Relaxed structures from a DFT study of S substituting for Co at the coincidence interface of Si-terminated CoSi2(111) with Si-terminated 3C-SiC(111)

They can include metastable forms and reference structures, such as a clean host or a free molecule. Learned potentials proposed many of the starting structures, and made any amorphous part.

A slab (C52Co35SSi124, net moment 12.7 μB), relaxed in r2SCAN with the first 53 atoms held:
212
Lattice="11.2757 0 0 -5.6379 9.765 0 0 0 33.52" pbc="T T F"
Si 0.004 0 13.895
Si 6.061 1.487 14.012
Si 0.769 2.977 14.017
Si 3.901 3.776 14.012
Si 6.963 4.503 14.012
Si -1.332 5.278 14.03
Si 1.738 5.97 14.03
Si -3.438 7.615 14.017
Si -0.395 8.283 14.03
Si 2.681 8.939 14.017
Si 2.999 0.852 14.07
Si 9.044 2.168 14.07
Si 4.882 6.745 14.07
C 9.593 0.386 14.632
C 1.181 1.268 14.632
C -0.994 3.494 14.591
C 2.13 4.197 14.561
C -3.062 5.826 14.561
C 3.115 7.154 14.591
C 6.151 8.112 14.632
C -2.11 8.883 14.591
C 0.944 9.508 14.561
C 4.352 2.074 14.696
C 7.309 2.729 14.696
C 5.264 4.963 14.696
C 0.004 6.51 14.671
Si 5.642 3.255 16.244
Si 0.004 0 16.348
Si -1.45 3.329 16.417
Si 2.08 3.745 16.365
Si -3.429 6.095 16.365
Si 3.485 6.842 16.417
Si -2.024 9.36 16.417
Si 1.361 9.69 16.365
Si 0.004 6.51 16.596
Co 0.56 2.131 16.913
Co 3.724 2.077 16.869
Co 7.621 2.183 16.869
Co 5.58 5.505 16.869
Co -4.067 8.218 16.913
Co 3.518 9.182 16.913
Co -1.726 5.23 17.536
Co 1.977 5.653 17.536
Co -0.24 8.648 17.536
Si 2.005 0.775 17.835
Si 9.608 1.346 17.835
Si 5.312 7.645 17.835
Si 5.624 1.184 17.851
Si 0.259 4.25 17.872
Si 3.857 4.306 17.851
Si 7.444 4.276 17.851
Si -2.081 7.419 17.872
Si 1.834 7.861 17.872
Si 0.004 0 6.501
Si 3.04 0.754 6.501
Si 6.074 1.503 6.509
Si 9.109 2.253 6.501
Si 0.873 3.01 6.5
Si 3.908 3.757 6.509
Si 6.944 4.505 6.509
Si -1.298 5.259 6.496
Si 1.739 6.008 6.495
Si 4.776 6.759 6.501
Si -3.462 7.508 6.5
Si -0.428 8.263 6.495
Si 2.601 9.013 6.5
C 9.542 0.498 7.092
C 1.304 1.256 7.092
C 4.339 2.004 7.105
C 7.377 2.752 7.105
C -0.865 3.507 7.09
C 2.173 4.26 7.101
C 5.21 5.009 7.105
C -3.029 5.756 7.101
C 0.004 6.51 7.09
C 3.039 7.259 7.09
C 6.079 8.011 7.092
C -2.162 8.764 7.09
C 0.868 9.514 7.101
Si 9.54 0.494 8.995
Si 1.302 1.26 8.995
Si 4.336 2.006 9.008
Si 7.377 2.749 9.008
Si -0.865 3.507 8.993
Si 2.172 4.265 9.006
Si 5.213 5.011 9.008
Si -3.024 5.755 9.006
Si 0.004 6.51 8.994
Si 3.039 7.259 8.993
Si 6.083 8.011 8.995
Si -2.162 8.764 8.993
Si 0.865 9.51 9.006
C 4.766 0.251 9.622
C 7.804 0.991 9.616
C -0.442 1.755 9.595
C 2.599 2.515 9.616
C 5.642 3.255 9.615
C 8.681 3.999 9.622
C 0.433 4.761 9.608
C 3.478 5.516 9.622
C 6.522 6.26 9.616
C -1.726 7.013 9.608
C 1.304 7.757 9.608
C 4.345 8.502 9.595
C -3.891 9.274 9.595
Si 4.756 0.255 11.525
Si 7.802 0.972 11.515
Si -0.453 1.754 11.487
Si 2.584 2.527 11.515
Si 5.642 3.255 11.508
Si 8.683 3.988 11.525
Si 0.426 4.761 11.507
Si 3.487 5.523 11.525
Si 6.54 6.268 11.515
Si -1.722 7.02 11.507
Si 1.308 7.75 11.507
Si 4.352 8.493 11.487
Si -3.887 9.284 11.487
C 0.004 0 12.039
C 3.019 0.794 12.144
C 6.059 1.499 12.122
C 9.085 2.214 12.144
C 0.829 3.007 12.112
C 3.913 3.772 12.122
C 6.954 4.494 12.122
C -1.302 5.266 12.13
C 1.734 6.001 12.13
C 4.822 6.758 12.145
C -3.442 7.547 12.112
C -0.421 8.263 12.13
C 2.625 8.976 12.112
Si 0.161 2.139 19.314
Si 3.754 2.137 19.294
Si 7.55 2.18 19.302
Si 5.614 5.447 19.304
Si -3.861 8.554 19.316
Si 3.704 8.833 19.316
Si 1.862 5.368 19.686
Si -1.933 5.46 19.687
Si 0.054 8.694 19.686
Co 1.941 0.96 20.078
Co 5.68 1.131 20.114
Co 9.475 1.201 20.09
Co 3.777 4.282 20.113
Co 7.447 4.346 20.133
Co 5.5 7.606 20.091
Co -0.043 4.293 20.155
Co -1.899 7.649 20.161
Co 1.939 7.583 20.16
Si 0.005 0.003 20.92
Si 7.588 0.065 20.938
Si 1.899 3.157 20.936
Si 3.808 0.042 20.998
Si 5.63 3.249 20.974
Si 9.331 3.279 21.011
Si 3.77 6.441 20.997
Si -0.004 6.507 21.016
Si 7.426 6.539 20.952
Si 1.886 1.052 22.42
Si 9.418 1.104 22.448
Si 3.761 4.322 22.45
Si 5.655 1.094 22.451
Si -0.008 4.326 22.497
Si 7.494 4.339 22.486
Si -1.887 7.61 22.499
Si 1.891 7.593 22.492
Si 5.611 7.6 22.451
Co 0.006 0.001 23.227
Co 7.535 0.007 23.219
Co 1.881 3.226 23.21
Co 7.501 6.523 23.233
Co 3.778 0.019 23.259
Co 5.624 3.246 23.257
Co 9.38 3.263 23.273
Co 0 6.51 23.265
Co 3.756 6.482 23.262
Si -0.016 2.171 24.035
Si 7.524 2.167 24.049
Si 1.864 5.413 24.048
Si 5.644 5.43 24.048
Si -3.755 8.68 24.037
Si 3.764 8.669 24.027
Si 3.754 2.169 24.081
Si -1.887 5.436 24.063
Si 0.019 8.672 24.054
Si 1.881 3.244 25.482
Si 5.635 3.251 25.511
Si 1.906 9.748 25.534
Si 5.61 9.747 25.539
Si -1.874 9.76 25.507
Si 9.391 3.227 25.581
Si 0.022 6.521 25.573
Si 3.751 6.535 25.557
Si 7.489 6.524 25.565
Co 0.072 2.157 26.337
Co -1.887 5.426 26.346
Co -3.734 8.744 26.34
Co 3.757 8.68 26.305
Co 7.437 2.155 26.354
Co 1.918 5.349 26.352
Co 5.594 5.36 26.351
Co -0.022 8.746 26.362
Si 1.975 1.138 27.007
Si 5.544 1.131 27.038
Si 9.398 1.117 26.985
Si 3.752 4.239 27.028
Si -0.03 4.348 26.992
Si 7.538 4.35 26.995
Si -1.878 7.57 26.997
Si 1.851 7.564 26.997
Si 5.667 7.574 26.986
S 3.749 2.17 28.145
